Relaxed point defects in Ho2Se3O9 (P63/m)

Each is one defect in a periodic cell, named by the atoms that it adds and removes. Nearby atoms may have rearranged, and its site needn't be the most stable one. Unless it was free, the lattice is the bulk crystal's, which may come from another functional.

Se in place of one O atom (Ho12O53Se19, charge +1, atomic moments summing to 0.7 μB), loosely relaxed in r2SCAN:
84
Lattice="8.5261 0 -8.1026 -4.2631 7.3838 -8.1026 4.2631 7.3838 8.1026" pbc="T T T"
O 6.661 5.428 -11.548
O 1.387 6.211 -11.459
Se 5.633 5.452 -10.211
Se 5.31 9.616 -10.155
O 6.962 10.106 -10.163
O 5.166 3.793 -10.138
Se 1.894 7.137 -10.148
O 0.648 8.346 -10.13
O 6.702 5.538 -8.907
O 1.446 6.234 -8.797
O 4.736 10.415 -8.787
Ho -0.122 9.58 -8.352
Ho 8.497 4.974 -7.869
Ho 0.059 4.902 -7.775
Ho 4.287 12.284 -7.788
O 7.271 8.603 -7.484
O 8.065 11.819 -7.462
O 6.052 1.917 -7.359
O -1.605 8.362 -7.387
O 3.876 4.276 -7.287
O 1.736 9.267 -7.317
Se 6.71 7.696 -6.197
Se 7.12 2.012 -6.065
O 7.577 3.682 -6.136
O -0.581 6.35 -6.059
O 7.851 6.39 -6.149
Se 2.864 9.346 -6.061
O 3.311 11.017 -6.106
O 5.827 12.119 -6.102
Se 7.485 12.622 -6.097
O 1.641 4.747 -6.017
Se 3.291 5.207 -6.02
Se -1.89 7.473 -5.977
O -1.344 8.515 -4.767
O 7.206 8.554 -4.826
O 8.078 11.701 -4.817
O 6.117 2.044 -4.704
O 1.889 9.329 -4.688
O 3.86 4.374 -4.624
Ho 8.587 4.914 -4.499
Ho 4.257 12.286 -4.386
Ho 0.03 4.9 -4.349
Ho 0.012 9.859 -3.754
Ho 8.565 9.883 -3.771
Ho 4.234 2.395 -3.701
Se 5.804 6.052 -3.681
O 0.487 3.015 -3.391
O 2.429 12.916 -3.408
O 8.952 3.177 -3.319
O 1.347 6.245 -3.29
O 9.696 6.295 -3.349
O 4.718 10.467 -3.326
Se 10.35 7.168 -2.057
O 6.984 10.007 -2.072
O 0.942 11.189 -2.101
Se 0.947 2.143 -2.026
O 2.647 2.458 -2.009
Se 1.855 7.227 -2.016
O 0.63 8.443 -2.029
O 9.24 8.478 -2.031
Se 5.315 9.572 -2.027
Se 1.445 12.84 -2.043
O 5.08 3.649 -1.858
Se 5.196 5.305 -1.474
O 0.438 3.123 -0.753
O 2.541 12.77 -0.763
O 6.67 5.439 -0.702
O 1.421 6.322 -0.656
O 9.85 6.281 -0.717
O 4.816 10.443 -0.673
Ho 0.067 9.971 -0.363
Ho 8.524 9.861 -0.332
O 3.762 4.169 0.647
O 7.141 8.446 0.572
O 1.879 9.417 0.659
Se 3.251 5.146 1.934
O 1.559 4.762 1.963
O 7.898 6.357 1.991
Se 6.689 7.588 1.95
Se 2.912 9.37 1.99
O 3.417 11.021 2.029
O 7.219 8.579 3.21
O 3.776 4.311 3.29
O 1.864 9.331 3.31

Se in place of one O atom (Ho12O53Se19, charge -1, atomic moments summing to 0.7 μB), loosely relaxed in r2SCAN:
84
Lattice="8.5261 0 -8.1026 -4.2631 7.3838 -8.1026 4.2631 7.3838 8.1026" pbc="T T T"
O 6.585 5.406 -11.701
O 1.368 6.163 -11.406
O 5.048 3.743 -10.31
Se 5.721 5.319 -10.255
Se 5.14 9.773 -10.152
Se 1.921 7.051 -10.085
O 0.818 8.374 -10.111
O 6.83 10.127 -10.13
O 6.949 5.035 -9.124
O 1.329 6.216 -8.748
O 4.648 10.416 -8.671
Ho 0.066 9.683 -8.341
Ho 8.312 9.725 -8.267
O 6.84 8.044 -8.173
Ho -0.012 4.853 -7.732
Ho 4.154 12.316 -7.726
O -1.357 8.303 -7.464
O 6.186 2.055 -7.409
O 3.862 4.339 -7.382
O 7.899 11.712 -7.438
O 1.832 9.156 -7.211
Se 6.74 7.673 -6.51
O 7.973 6.453 -6.405
Se 7.218 2.112 -6.074
O 7.636 3.789 -6.053
Se -1.813 7.489 -6.061
O 1.608 4.647 -6.048
Se 3.26 5.156 -6.031
O -0.563 6.303 -6.004
O 7.644 9.064 -5.996
O 3.254 11.01 -5.998
O 5.73 12.166 -6.046
Se 7.423 12.538 -6.043
Se 2.877 9.327 -5.897
O 6.166 2.02 -4.755
O -1.339 8.552 -4.83
O 3.838 4.259 -4.722
O 7.95 11.616 -4.74
O 1.838 9.336 -4.566
Ho 8.586 5.24 -4.468
Ho 0.024 4.818 -4.331
Ho 4.218 12.236 -4.289
Ho 8.336 9.642 -3.867
Ho 4.345 2.444 -3.665
Se 6.706 7.064 -3.608
Ho -0.063 9.822 -3.63
O 10.137 6.411 -3.474
O 4.845 10.301 -3.49
O 1.323 6.283 -3.402
O 8.829 3.546 -3.155
O 0.492 3.141 -3.074
O 2.495 12.65 -3.079
Se 1.829 7.217 -2.088
O 2.77 2.479 -1.961
Se 10.424 7.168 -1.991
O 0.523 8.34 -1.972
O 9.33 8.489 -2.037
Se 5.279 9.522 -2.045
O 6.948 9.966 -1.997
Se 1.093 2.1 -1.885
O 5.17 3.655 -1.895
O 0.857 11.011 -1.855
Se 1.345 12.659 -1.833
Se 5.387 5.401 -1.72
O 9.649 6.169 -0.866
O 4.667 10.557 -0.851
O 1.527 6.194 -0.778
O 0.677 2.874 -0.446
O 6.462 5.454 -0.395
Ho 8.603 9.899 -0.382
O 2.3 12.729 -0.445
Ho 0.131 4.883 0.228
O 1.764 9.364 0.701
O 3.782 4.064 0.847
O 7.362 8.552 0.78
Se 2.79 9.281 2.035
O 1.638 4.897 2.05
Se 3.352 5.14 2.066
O 7.814 6.342 2.14
Se 6.712 7.667 2.061
O 3.444 10.888 2.054
O 7.177 8.528 3.435
O 1.803 9.362 3.395
O 3.806 4.329 3.47

Se in place of one O atom (Ho12O53Se19, charge -3, atomic moments summing to 0.7 μB), loosely relaxed in r2SCAN:
84
Lattice="8.5261 0 -8.1026 -4.2631 7.3838 -8.1026 4.2631 7.3838 8.1026" pbc="T T T"
O 6.633 5.385 -11.555
O 1.39 6.205 -11.421
O 5.037 3.664 -10.311
Se 5.699 5.24 -10.155
Se 5.191 9.721 -10.177
O 6.883 10.098 -10.188
Se 1.881 7.1 -10.067
O 0.748 8.367 -10.074
O 6.862 4.928 -8.969
O 1.322 6.141 -8.794
O 4.759 10.457 -8.722
Ho 8.314 9.734 -8.309
O 6.925 8.002 -8.248
Ho 8.657 4.814 -7.8
Ho -0.035 4.89 -7.732
Ho 4.005 12.248 -7.724
O 3.767 4.425 -7.589
O 6.166 2.021 -7.491
O -0.829 8.555 -7.494
O 7.937 11.698 -7.421
O 2.101 9.092 -7.321
Se 6.682 7.66 -6.576
O 7.844 6.389 -6.392
Se -1.635 7.735 -6.298
Se 7.206 2.017 -6.159
Se 3.248 5.152 -6.152
O 1.586 4.656 -6.079
O 7.611 9.044 -6.071
O 5.721 12.148 -6.063
O 7.543 3.712 -6.031
O -0.593 6.351 -6.05
Se 7.402 12.511 -6.038
Se 2.979 9.232 -5.898
O 3.441 10.892 -5.909
O 3.912 4.159 -4.98
O 6.177 1.757 -4.858
O -1.333 8.591 -4.857
O 1.799 9.29 -4.683
O 10.258 9.308 -4.715
O 7.887 11.565 -4.725
O 2.89 1.079 -4.508
Ho 0.01 4.893 -4.344
Ho 8.301 5.192 -4.348
Ho 4.252 12.266 -4.29
Ho 8.238 9.568 -3.876
Ho 4.481 2.521 -3.67
Se 6.425 7.208 -3.743
Ho -0.031 9.851 -3.7
O 1.35 6.318 -3.412
O 8.862 3.377 -3.265
O 9.89 6.254 -3.306
O 4.708 10.383 -3.301
O 2.437 12.7 -3.19
O 0.567 3.218 -3.109
O 5.529 3.611 -2.26
Se 1.838 7.204 -2.06
O 2.913 2.84 -1.978
O 0.606 8.404 -2.01
O 9.161 8.418 -2.011
O 6.882 9.95 -1.959
Se 1.318 2.226 -1.942
Se 10.307 7.133 -1.924
Se 5.212 9.495 -1.948
O 0.868 11.065 -1.891
Se 1.334 12.717 -1.909
Se 6.177 5.699 -1.391
O 1.38 6.209 -0.775
O 4.652 10.448 -0.656
O 9.716 6.241 -0.628
O 2.335 12.819 -0.553
O 0.711 2.858 -0.494
Ho 4.791 2.865 -0.36
Ho 8.535 9.861 -0.362
O 6.138 4.583 0.189
O 1.762 9.367 0.692
O 3.33 4.132 0.758
O 7.329 8.64 0.947
Se 3.158 5.171 2.055
Se 2.758 9.325 2.05
O 3.332 10.962 2.097
O 1.447 4.953 2.236
O 7.787 6.342 2.151
Se 6.688 7.676 2.188
O 3.796 4.331 3.378

Se in place of one Ho atom (Ho11O54Se19, charge +3), loosely relaxed in r2SCAN:
84
Lattice="8.5261 0 -8.1026 -4.2631 7.3838 -8.1026 4.2631 7.3838 8.1026" pbc="T T T"
O 1.395 6.288 -11.499
O 4.74 10.459 -11.493
O 6.842 5.49 -11.24
Se 1.867 7.182 -10.158
O 0.676 8.457 -10.196
Se 5.277 9.575 -10.142
O 6.95 10.013 -10.149
O 5.364 3.713 -10.022
Se 5.889 5.301 -9.907
O 1.312 6.295 -8.842
O 4.731 10.478 -8.836
O 7.044 5.461 -8.452
Ho -0.003 4.924 -7.825
Ho 4.262 12.307 -7.769
O 6.143 1.928 -7.571
Se 8.527 4.922 -7.58
O 7.119 8.485 -7.572
O 3.806 4.256 -7.407
O -1.323 8.559 -7.395
O 1.899 9.282 -7.351
O 8.061 11.767 -7.352
Se 7.155 2.12 -6.281
O 7.48 3.969 -6.328
O 8.226 6.307 -6.332
Se 6.784 7.51 -6.281
O 1.578 4.837 -6.084
Se 3.27 5.206 -6.118
O -0.714 6.334 -6.079
Se -1.882 7.613 -6.111
O 5.834 12.148 -6.051
Se 2.9 9.36 -5.99
O 3.339 11.024 -6.049
Se 7.494 12.601 -5.993
O 6.167 2.232 -4.944
O 7.378 8.313 -4.946
O 3.766 4.353 -4.752
O -1.399 8.465 -4.74
O 1.785 9.359 -4.719
O 8.051 11.636 -4.721
Ho 0.004 4.923 -4.448
Ho 4.261 12.307 -4.353
Ho 8.527 4.925 -4.293
Ho 4.316 2.519 -3.775
Ho 8.55 9.772 -3.774
Ho -0.079 9.86 -3.774
O 6.682 5.437 -3.397
O 9.895 6.263 -3.395
O 4.748 10.419 -3.392
O 2.378 12.831 -3.399
O 0.357 3.174 -3.14
O 1.347 6.103 -3.142
Se 5.287 9.561 -2.052
O 6.987 9.953 -2.091
O 0.862 11.121 -2.093
Se 1.369 12.79 -2.058
O 5.198 3.742 -2.049
Se 5.651 5.41 -2.043
Se 10.385 7.169 -2.04
O 9.166 8.395 -2.047
O 2.63 2.787 -1.917
O 0.533 8.263 -1.918
Se 0.992 2.445 -1.804
Se 1.651 7.019 -1.805
O 6.711 5.432 -0.741
O 9.875 6.24 -0.739
O 4.798 10.485 -0.734
O 2.418 12.756 -0.743
O 0.274 3.37 -0.351
O 1.208 5.932 -0.355
Ho 4.401 2.392 -0.326
Ho 8.4 9.76 -0.325
Ho -0.011 9.995 -0.325
O 3.79 4.356 0.529
O 1.776 9.344 0.708
O 7.092 8.488 0.757
O 1.352 4.491 1.771
Se 3.116 5.134 1.819
Se 2.874 9.333 1.992
O 3.399 10.984 2.023
O 7.877 6.365 2.052
Se 6.655 7.577 2.114
O 3.512 4.223 3.156
O 7.21 8.538 3.389
O 1.892 9.33 3.362

Se in place of one Ho atom (Ho11O54Se19, charge +1), loosely relaxed in r2SCAN:
84
Lattice="8.5261 0 -8.1026 -4.2631 7.3838 -8.1026 4.2631 7.3838 8.1026" pbc="T T T"
O 1.34 6.291 -11.462
O 4.743 10.466 -11.477
O 6.776 5.496 -11.378
Se 5.293 9.59 -10.154
O 6.976 10.014 -10.159
O 5.318 3.738 -10.096
Se 5.791 5.348 -10.053
Se 1.822 7.214 -10.144
O 0.585 8.427 -10.119
O 1.366 6.269 -8.826
O 4.758 10.481 -8.826
O 6.971 5.354 -8.664
Ho -0.001 4.919 -7.852
Se 8.527 4.917 -7.884
Ho 4.262 12.309 -7.793
O 6.148 1.882 -7.475
O 7.081 8.493 -7.475
O 3.825 4.287 -7.432
O -1.351 8.557 -7.43
O 1.836 9.305 -7.34
O 8.071 11.701 -7.339
Se 7.13 1.985 -6.101
O 7.474 3.66 -6.053
O 1.579 4.808 -6.125
Se 3.273 5.184 -6.117
O -0.689 6.348 -6.126
Se -1.859 7.629 -6.119
Se 6.683 7.596 -6.097
O 3.346 11.021 -6.063
O 5.834 12.164 -6.061
O 7.965 6.465 -6.048
Se 2.916 9.353 -6.04
Se 7.496 12.616 -6.038
O 6.005 1.863 -4.836
O 3.753 4.284 -4.777
O -1.321 8.492 -4.776
O 7.138 8.637 -4.837
O 1.901 9.281 -4.69
O 8.064 11.772 -4.688
Ho -0.001 4.923 -4.496
Ho 8.53 4.921 -4.449
Ho 4.26 12.309 -4.371
Ho 4.27 2.443 -3.763
Ho 8.508 9.849 -3.761
Ho 0.014 9.859 -3.761
O 6.695 5.434 -3.383
O 9.887 6.26 -3.382
O 4.766 10.467 -3.351
O 2.411 12.793 -3.353
O 0.377 3.122 -3.27
O 1.37 6.152 -3.282
O 5.189 3.723 -2.062
Se 5.662 5.393 -2.06
Se 10.364 7.173 -2.054
O 9.149 8.413 -2.058
O 2.632 2.748 -1.99
Se 1.739 7.073 -1.953
O 0.582 8.289 -1.99
Se 5.331 9.578 -2.043
O 7 10.045 -2.019
O 0.935 11.064 -2.019
Se 1.366 12.743 -2.039
Se 1.004 2.34 -1.949
O 6.701 5.414 -0.732
O 9.862 6.259 -0.729
O 4.747 10.434 -0.714
O 2.405 12.817 -0.715
O 0.402 3.347 -0.553
O 1.159 6.044 -0.567
Ho 4.338 2.506 -0.293
Ho 8.518 9.766 -0.294
Ho -0.068 9.884 -0.292
O 3.83 4.393 0.636
O 1.796 9.31 0.68
O 7.139 8.532 0.771
Se 3.24 5.182 2.011
O 7.863 6.363 2.043
Se 2.855 9.339 1.991
O 3.375 10.994 1.981
O 1.622 4.628 2.051
Se 6.637 7.573 2.07
O 3.911 4.273 3.276
O 1.838 9.374 3.333
O 7.077 8.485 3.423

Se in place of one Ho atom (Ho11O54Se19, charge +2, atomic moments summing to 0.9 μB), loosely relaxed in r2SCAN:
84
Lattice="8.5261 0 -8.1026 -4.2631 7.3838 -8.1026 4.2631 7.3838 8.1026" pbc="T T T"
O 1.383 6.28 -11.486
O 4.732 10.458 -11.493
O 6.801 5.464 -11.285
Se 1.861 7.186 -10.151
O 0.662 8.445 -10.177
Se 5.276 9.579 -10.147
O 6.947 10.022 -10.148
O 5.309 3.709 -10.049
Se 5.812 5.325 -9.959
O 1.32 6.286 -8.835
O 4.723 10.475 -8.837
O 6.906 5.423 -8.547
Ho 0 4.923 -7.808
Ho 4.262 12.308 -7.779
Se 8.527 4.921 -7.653
O 6.138 1.909 -7.533
O 7.106 8.5 -7.532
O 3.795 4.251 -7.394
O -1.314 8.55 -7.387
O 1.897 9.291 -7.372
O 8.057 11.764 -7.372
O 7.479 3.868 -6.255
O 8.14 6.358 -6.258
Se 7.148 2.083 -6.223
Se 6.757 7.534 -6.222
O 1.578 4.843 -6.08
Se 3.268 5.206 -6.104
O -0.719 6.33 -6.079
Se -1.88 7.611 -6.101
O 3.341 11.026 -6.057
O 5.832 12.151 -6.058
Se 2.902 9.361 -6.016
Se 7.495 12.601 -6.017
O 6.124 2.134 -4.898
O 7.317 8.394 -4.898
O 3.764 4.349 -4.74
O -1.393 8.465 -4.732
O 1.804 9.344 -4.732
O 8.055 11.658 -4.732
Ho 0.002 4.924 -4.422
Ho 4.261 12.306 -4.36
Ho 8.528 4.924 -4.336
Ho 4.29 2.502 -3.761
Ho -0.051 9.845 -3.76
Ho 8.549 9.802 -3.76
O 6.686 5.441 -3.4
O 9.898 6.256 -3.392
O 4.748 10.429 -3.381
O 2.388 12.825 -3.387
O 0.397 3.157 -3.185
O 1.34 6.152 -3.19
Se 5.656 5.408 -2.051
O 6.984 9.971 -2.073
O 0.881 11.116 -2.074
O 5.206 3.739 -2.049
Se 10.383 7.166 -2.045
O 9.162 8.389 -2.046
Se 5.294 9.563 -2.046
Se 1.371 12.783 -2.048
Se 1.01 2.37 -1.858
O 2.66 2.742 -1.946
Se 1.706 7.073 -1.857
O 0.555 8.313 -1.945
O 6.713 5.442 -0.745
O 9.886 6.236 -0.737
O 4.785 10.481 -0.73
O 2.426 12.767 -0.737
O 0.376 3.267 -0.446
O 1.245 6.069 -0.45
Ho 4.374 2.424 -0.317
Ho 8.438 9.769 -0.317
Ho -0.025 9.959 -0.316
O 3.809 4.362 0.572
O 7.098 8.485 0.737
O 1.779 9.358 0.715
O 1.438 4.539 1.846
Se 3.149 5.148 1.881
O 7.876 6.363 2.045
Se 2.874 9.336 2.001
O 3.405 10.982 2.025
Se 6.653 7.575 2.089
O 3.612 4.232 3.206
O 7.187 8.53 3.376
O 1.889 9.334 3.369

F in place of one O atom (FHo12O53Se18, charge -1), loosely relaxed in r2SCAN:
84
Lattice="8.5261 0 -8.1026 -4.2631 7.3838 -8.1026 4.2631 7.3838 8.1026" pbc="T T T"
O 6.741 5.392 -11.332
O 4.778 10.635 -11.254
O 1.28 6.177 -11.248
O 5.229 3.654 -10.078
Se 5.599 5.338 -10.085
Se 1.811 7.27 -10.078
O 0.505 8.397 -10.064
Se 5.382 9.596 -10.077
O 7.045 10.074 -10.091
O 6.543 5.48 -8.693
O 1.499 6.431 -8.642
O 4.839 10.3 -8.642
Ho 8.442 4.924 -7.771
Ho 0.048 5.052 -7.783
Ho 4.355 12.261 -7.795
O 7.247 8.532 -7.471
O 3.694 4.204 -7.44
O 1.766 9.468 -7.434
O -1.405 8.658 -7.267
O 8.207 11.594 -7.256
O 5.832 1.67 -7.239
F 7.653 3.832 -6.08
O 1.575 4.88 -6.055
Se 3.281 5.175 -6.13
O 7.878 6.436 -6.063
Se 6.682 7.661 -6.142
Se 2.851 9.373 -6.148
O 3.395 11.006 -6.076
O 5.918 12.1 -6.074
O -0.673 6.446 -6.043
Se -1.893 7.676 -5.984
Se 7.59 12.553 -6.003
Se 6.766 0.951 -5.936
O 3.812 4.305 -4.791
O 7.118 8.62 -4.825
O 1.843 9.306 -4.796
O -1.391 8.531 -4.618
O 8.044 11.759 -4.58
O 6.098 1.722 -4.505
Ho 8.481 4.896 -4.396
Ho 0.003 4.982 -4.36
Ho 4.336 12.31 -4.388
Ho 4.281 2.428 -3.78
Ho 8.521 9.827 -3.722
Ho 0.051 9.9 -3.74
O 0.497 3.006 -3.572
O 9.946 6.331 -3.567
O 2.415 12.846 -3.487
O 6.664 5.475 -3.355
O 4.709 10.446 -3.343
O 1.377 6.205 -3.236
Se 10.395 7.13 -2.154
Se 0.958 2.235 -2.142
O 2.635 2.618 -2.077
O 5.149 3.747 -2.054
O 9.163 8.336 -2.071
O 0.747 8.467 -2.056
Se 1.446 12.856 -2.109
Se 5.673 5.388 -1.992
Se 5.261 9.614 -1.982
O 6.948 9.939 -2.042
O 0.98 11.194 -2.043
Se 1.878 7.167 -1.944
O 0.369 3.267 -0.948
O 9.909 6.075 -0.928
O 2.544 12.941 -0.831
O 6.771 5.302 -0.716
O 4.796 10.614 -0.704
O 1.279 6.365 -0.592
Ho 4.175 2.528 -0.335
Ho 8.527 9.711 -0.279
Ho 0.112 9.863 -0.317
O 3.741 4.459 0.581
O 6.985 8.378 0.576
O 2.006 9.33 0.619
O 1.548 4.737 1.993
Se 3.193 5.234 1.979
O 7.938 6.332 1.973
Se 6.66 7.504 1.982
Se 2.94 9.46 2.018
O 3.331 11.142 1.993
O 3.82 4.275 3.224
O 7.183 8.522 3.22
O 1.795 9.429 3.258

F in place of one O atom (FHo24O107Se36, charge +1), relaxed in r2SCAN:
168
Lattice="12.7892 7.3838 0 0 14.7677 0 0 0 16.2052" pbc="T T T"
Ho 4.35 12.339 0.322
Ho 12.726 12.312 0.284
Ho 8.565 19.611 0.299
O 7.198 8.405 0.61
O 10.434 9.252 0.648
O 1.941 9.384 0.646
O 3.754 4.287 0.692
O 2.861 15.888 0.7
O 6.066 16.681 0.73
O 12.367 19.132 0.7
O 11.569 15.975 0.805
O 8.154 11.527 0.901
Se 6.681 7.492 1.927
O 1.523 4.771 2.009
Se 3.21 5.199 1.995
O 7.919 6.297 2.004
Se 11.396 9.334 2.026
Se 2.939 9.414 2.003
O 11.838 11.007 2.02
O 3.383 11.082 2.028
O 12.009 13.693 2.048
O 3.685 13.786 2.036
Se 2.413 14.957 2.031
Se 10.926 15.044 2.049
O 7.647 18.332 2.027
O 10.119 19.485 2.022
Se 11.777 19.968 2.039
O 5.901 12.186 2.078
Se 7.59 12.529 2.135
Se 7.113 16.691 2.051
O 3.738 4.335 3.342
O 7.108 8.461 3.252
O 10.281 9.329 3.297
O 1.845 9.354 3.289
O 2.855 15.916 3.35
O 6.071 16.719 3.38
O 12.333 19.065 3.35
O 8.051 11.712 3.546
O 11.425 15.829 3.456
Ho 0.028 4.9 3.665
Ho 4.288 12.35 3.745
Ho 8.544 19.623 3.725
Ho 8.437 9.714 4.333
Ho 4.227 2.484 4.363
Ho 0.043 9.848 4.363
O 6.682 5.401 4.688
O 1.285 6.284 4.702
O 4.753 10.446 4.683
O 2.431 12.84 4.741
O 0.367 3.117 4.805
O 9.874 6.22 4.771
F 10.886 12.85 4.82
O 5.625 13.653 4.834
O 9.017 17.809 4.795
Se 5.681 5.412 6.043
Se 5.212 9.574 6.045
Se 0.986 2.189 6.079
O 2.635 2.681 6.074
O 5.142 3.772 6.064
Se 1.839 7.131 6.054
Se 10.382 7.147 6.08
O 0.713 8.426 6.079
O 9.154 8.375 6.084
O 6.92 9.883 6.069
O 9.495 11.032 6.118
O 0.96 11.124 6.075
Se 1.376 12.8 6.055
Se 6.09 14.641 6.118
O 4.834 15.825 6.087
Se 9.612 16.927 6.103
O 11.27 17.398 6.082
Se 9.716 12.662 6.317
O 6.765 5.401 7.334
O 1.267 6.195 7.334
O 4.706 10.541 7.325
O 0.4 3.011 7.432
O 9.917 6.253 7.429
O 2.409 12.887 7.386
O 9.058 17.789 7.441
O 10.862 12.824 7.471
O 5.649 13.743 7.473
Ho 4.23 2.512 7.787
Ho 8.404 9.675 7.829
Ho 0.048 9.855 7.792
Ho 4.251 12.361 8.392
Ho 8.551 19.643 8.424
Ho 0.036 4.87 8.474
O 8.018 11.748 8.503
O 11.45 15.846 8.721
O 3.769 4.378 8.803
O 1.863 9.32 8.836
O 2.884 15.944 8.818
O 6.084 16.768 8.759
O 12.352 19.07 8.811
O 7.017 8.465 8.898
O 10.228 9.339 8.894
O 5.884 12.152 10.04
Se 7.563 12.519 9.955
O 7.885 6.313 10.137
Se 11.386 9.322 10.127
Se 2.94 9.39 10.135
O 11.854 10.987 10.134
O 3.383 11.06 10.106
O 12.104 13.71 10.103
O 3.652 13.783 10.111
Se 2.406 14.981 10.119
Se 10.961 15.009 10.101
Se 7.119 16.725 10.09
O 7.641 18.369 10.127
O 10.124 19.513 10.12
Se 11.788 19.973 10.12
O 1.551 4.762 10.151
Se 3.225 5.219 10.159
Se 6.633 7.491 10.233
O 8.156 11.471 11.137
O 11.546 15.944 11.372
O 6.07 16.702 11.408
O 3.796 4.311 11.454
O 7.16 8.413 11.538
O 10.453 9.241 11.524
O 1.93 9.358 11.483
O 2.858 15.894 11.46
O 12.356 19.115 11.453
Ho 4.331 12.341 11.807
Ho 8.574 19.635 11.845
Ho 12.739 12.298 11.856
Ho 8.561 9.797 12.449
Ho 0.07 9.884 12.464
Ho 4.253 17.211 12.465
O 9.934 6.23 12.825
O 2.503 12.844 12.834
O 10.857 12.858 12.782
O 5.732 13.664 12.8
O 9.063 17.769 12.82
O 0.449 3.077 12.862
O 6.758 5.361 12.901
O 1.295 6.229 12.902
O 4.788 10.531 12.885
Se 9.853 12.809 14.136
Se 6.17 14.589 14.143
Se 1.006 2.187 14.182
O 2.682 2.601 14.172
O 5.18 3.7 14.18
Se 5.68 5.353 14.2
Se 10.423 7.127 14.167
Se 1.842 7.161 14.199
O 0.682 8.437 14.179
O 9.238 8.387 14.165
Se 5.323 9.6 14.187
O 7.008 9.988 14.162
O 9.422 11.138 14.152
O 0.977 11.173 14.17
Se 1.474 12.828 14.169
O 4.901 15.761 14.164
Se 9.632 16.906 14.152
O 11.285 17.404 14.175
O 10.929 12.872 15.434
O 0.468 3.094 15.5
O 9.886 6.193 15.466
O 4.836 10.474 15.546
O 2.529 12.835 15.485
O 5.727 13.622 15.453
O 9.028 17.763 15.473
O 6.685 5.352 15.554
O 1.325 6.291 15.552
Ho 8.561 9.798 15.875
Ho 0.076 9.902 15.884
Ho 4.248 17.198 15.882
